Relaxed structures: Fddd TiSi2(010) on Fm-3m Al(111)

1 cell of TiSi2(010) on 3 of Al(111), with [10-1] along [1-21]; the film is strained by +2.0% and −0.8% in the plane and +0.2% along its normal. The learned potential PET-MAD placed the film on the substrate, for up to three pairs of terminations. DFT then relaxed up to 6 Å on each side of the interface, with the rest of the substrate held and the rest of the film rigid, and the same atoms of each slab alone.

The interface (18 Al, 12 Si and 6 Ti atoms), relaxed in r2SCAN+rVV10:
36
Lattice="0 4.8717 0 -4.219 -2.4359 0 0 0 38.4" pbc="T T F"
Al -1.408 0.803 6.908
Al -2.814 3.239 6.908
Al -0.002 3.239 6.908
Al -4.217 -0.816 9.227
Al -2.811 1.62 9.227
Al -1.405 4.056 9.227
Al -2.813 0 11.523
Al 0 0 11.523
Al -1.406 2.436 11.523
Al -2.813 -1.624 13.82
Al -1.406 0.812 13.82
Al 0 3.248 13.82
Al -0.014 1.632 16.109
Al -2.862 1.658 16.117
Al -1.415 -0.785 16.212
Al -2.972 0.097 18.372
Al -1.481 2.362 18.353
Al -0.167 -0.015 18.963
Si -2.274 -1.241 20.351
Ti -0.159 2.426 20.81
Si -0.167 -0.013 21.603
Si -2.271 1.211 22.075
Ti -2.273 -1.225 22.916
Si -0.163 2.43 23.598
Si -0.161 -0.002 24.22
Ti -2.273 1.212 24.874
Si -2.269 -1.227 25.647
Si -0.159 2.427 26.283
Ti -0.161 -0.007 26.994
Si -2.268 1.209 27.679
Si -2.279 -1.235 28.273
Ti -0.16 2.44 29.023
Si -0.157 -0.009 29.838
Si -2.343 1.2 30.189
Ti -2.239 -1.253 31.014
Si -0.496 1.707 31.614

The strained slab of Fddd TiSi2(010) alone (12 Si and 6 Ti atoms), relaxed in r2SCAN+rVV10:
18
Lattice="0 4.8717 0 -4.219 -2.4359 0 0 0 25.6" pbc="T T F"
Si -2.406 3.202 7.145
Ti -0.102 2.369 7.732
Si -0.246 -0.062 8.344
Si -2.257 1.243 8.872
Ti -2.272 -1.208 9.77
Si -0.177 2.416 10.455
Si -0.17 -0.01 11.033
Ti -2.281 1.21 11.692
Si -2.28 -1.227 12.484
Si -0.171 2.426 13.12
Ti -0.172 -0.007 13.831
Si -2.279 1.209 14.516
Si -2.29 -1.236 15.11
Ti -0.171 2.439 15.86
Si -0.168 -0.01 16.675
Si -2.354 1.199 17.026
Ti -2.25 -1.253 17.851
Si -0.507 1.706 18.451
